Relaxed structures: Pnma GdGaO3(001) on R-3m Ba3As2O8(01-12)

1 cell of GdGaO3(001) on 1 of Ba3As2O8(01-12), with [100] along [2-1-10]; the film is strained by +4.0% and +3.0% in the plane and −2.8% along its normal. The learned potential PET-MAD placed the film on the substrate, for up to three pairs of terminations. DFT then relaxed up to 6 Å on each side of the interface, with the rest of the substrate held and the rest of the film rigid, and the same atoms of each slab alone.

The interface (8 As, 12 Ba, 14 Ga, 14 Gd and 74 O atoms), relaxed in r2SCAN+rVV10:
122
Lattice="5.7519 0 0 0 7.8091 0 0 0 50.4" pbc="T T F"
O 5.748 6.041 7.162
Ba 2.874 5.348 7.681
O 5.743 1.013 7.944
As 5.748 7.21 8.38
O 1.447 3.78 9.244
O 4.304 3.78 9.245
Ba 2.877 1.481 9.402
O 1.406 6.942 9.357
O 4.342 6.939 9.362
As 0 3.589 10.114
O 0.002 2.083 10.888
Ba 2.877 5.319 11.228
O 5.75 4.791 11.332
O 2.876 0.257 11.777
Ba 0.001 7.519 11.91
O 2.877 2.972 12.268
As 2.876 1.452 12.989
O 1.488 5.877 13.694
O 4.264 5.877 13.694
Ba 0 3.573 13.827
O 1.488 1.268 13.961
O 4.264 1.268 13.961
As 2.876 5.693 14.666
O 2.876 4.159 15.386
Ba 0 7.438 15.68
O 2.876 6.899 15.87
O 0 2.364 16.293
Ba 2.876 1.825 16.483
O 0 5.104 16.777
As 0 3.571 17.498
O 1.388 0.186 18.202
O 4.364 0.186 18.202
Ba 2.876 5.691 18.336
O 1.388 3.387 18.47
O 4.364 3.387 18.47
As 0 0.002 19.174
O 0.018 6.279 19.872
Ba 2.867 1.73 20.235
O 5.749 1.182 20.4
O 2.841 4.455 20.78
Ba 0.002 3.942 20.936
O 2.984 7.198 21.258
As 2.897 5.67 21.977
O 1.582 2.017 22.835
O 4.294 2.325 22.832
O 4.324 5.428 22.836
Ba 5.656 7.733 22.821
O 1.464 5.54 22.851
As 2.953 2.034 23.83
Ba 0.076 3.987 24.488
O 3.235 0.532 24.585
O 2.669 3.262 24.966
O 4.847 5.71 26.195
O 4.949 2.349 26.265
Gd 3.99 0.159 26.723
O 0.567 0.098 26.82
Gd 3.416 4.035 27.056
Ga 0.726 2.026 27.279
Ga 0.651 6.017 27.266
O 1.134 4.077 27.476
O 2.593 1.717 27.93
O 2.613 6.362 27.945
O 5.555 1.791 28.903
O 5.531 6.25 28.9
O 3.919 4.008 29.213
Gd 1.28 0.111 29.538
Ga 3.754 2.046 29.679
Ga 3.739 6.013 29.658
Gd 0.423 4.029 29.838
O 3.515 0.131 30.141
O 2.011 2.485 30.659
O 2.008 5.577 30.653
O 4.841 2.492 31.299
O 4.836 5.562 31.29
O 0.68 0.122 31.7
Gd 3.315 4.027 32.099
Ga 0.857 2.075 32.232
Ga 0.857 5.979 32.231
Gd 4.152 0.122 32.365
O 1.035 4.027 32.764
O 2.59 1.614 33.255
O 2.591 6.439 33.254
O 5.466 1.613 33.778
O 5.466 6.44 33.779
O 3.911 4.027 34.269
Gd 1.276 0.122 34.668
Ga 3.732 2.074 34.801
Ga 3.734 5.98 34.801
Gd 0.439 4.026 34.934
O 3.556 0.122 35.333
O 2 2.534 35.824
O 1.999 5.519 35.822
O 4.875 2.535 36.348
O 4.876 5.518 36.347
O 0.68 0.122 36.838
Gd 3.315 4.027 37.237
Ga 0.857 2.075 37.37
Ga 0.857 5.979 37.369
Gd 4.152 0.122 37.503
O 1.035 4.027 37.901
O 2.59 1.614 38.393
O 2.591 6.439 38.392
O 5.443 1.605 38.916
O 5.443 6.449 38.917
O 3.944 4.028 39.41
Gd 1.254 0.123 39.778
Ga 3.726 2.075 39.94
Ga 3.729 5.979 39.939
Gd 0.398 4.021 40.123
O 3.458 0.119 40.489
O 1.946 2.452 40.759
O 1.95 5.588 40.76
O 4.855 2.474 41.542
O 4.864 5.577 41.546
O 0.469 0.125 42.182
Ga 1.007 2.07 42.392
Gd 3.247 4.028 42.407
Ga 1.002 5.979 42.387
Gd 3.86 0.124 42.6
O 1 4.02 42.735
O 2.677 1.865 43.269
O 2.671 6.184 43.266

The strained slab of Pnma GdGaO3(001) alone (14 Ga, 14 Gd and 42 O atoms), relaxed in r2SCAN+rVV10:
70
Lattice="5.7519 0 0 0 7.8091 0 0 0 30.24" pbc="T T F"
O 4.798 2.279 6.619
O 4.798 5.782 6.619
O 0.698 0.126 7.214
Gd 3.567 4.03 7.301
Gd 4.183 0.126 7.495
Ga 0.691 2.088 7.517
Ga 0.692 5.972 7.517
O 1.196 4.03 7.737
O 2.575 1.716 8.334
O 2.575 6.344 8.334
O 5.494 1.74 9.154
O 5.494 6.321 9.154
O 3.956 4.03 9.457
Gd 1.293 0.126 9.787
Ga 3.719 2.08 9.976
Ga 3.719 5.98 9.976
Gd 0.441 4.03 10.124
O 3.535 0.125 10.425
O 2.002 2.509 10.97
O 2.002 5.551 10.97
O 4.839 2.514 11.573
O 4.839 5.546 11.573
O 0.674 0.126 11.998
Gd 3.309 4.031 12.398
Ga 0.851 2.078 12.531
Ga 0.852 5.982 12.53
Gd 4.146 0.126 12.664
O 1.029 4.03 13.062
O 2.585 1.617 13.553
O 2.586 6.442 13.552
O 5.461 1.617 14.077
O 5.461 6.443 14.077
O 3.905 4.03 14.568
Gd 1.27 0.125 14.966
Ga 3.727 2.077 15.1
Ga 3.728 5.983 15.099
Gd 0.433 4.029 15.232
O 3.551 0.125 15.631
O 1.994 2.537 16.122
O 1.993 5.523 16.121
O 4.869 2.538 16.646
O 4.871 5.521 16.645
O 0.674 0.126 17.136
Gd 3.309 4.031 17.536
Ga 0.851 2.078 17.668
Ga 0.852 5.982 17.667
Gd 4.146 0.126 17.801
O 1.029 4.03 18.2
O 2.585 1.617 18.691
O 2.586 6.442 18.69
O 5.437 1.608 19.215
O 5.437 6.452 19.216
O 3.939 4.031 19.709
Gd 1.248 0.126 20.076
Ga 3.721 2.079 20.238
Ga 3.723 5.982 20.238
Gd 0.393 4.024 20.421
O 3.453 0.122 20.788
O 1.941 2.455 21.058
O 1.944 5.591 21.058
O 4.849 2.478 21.84
O 4.858 5.58 21.845
O 0.464 0.128 22.481
Ga 1.002 2.073 22.691
Gd 3.242 4.031 22.705
Ga 0.997 5.982 22.685
Gd 3.854 0.127 22.899
O 0.994 4.023 23.033
O 2.671 1.868 23.568
O 2.666 6.188 23.565
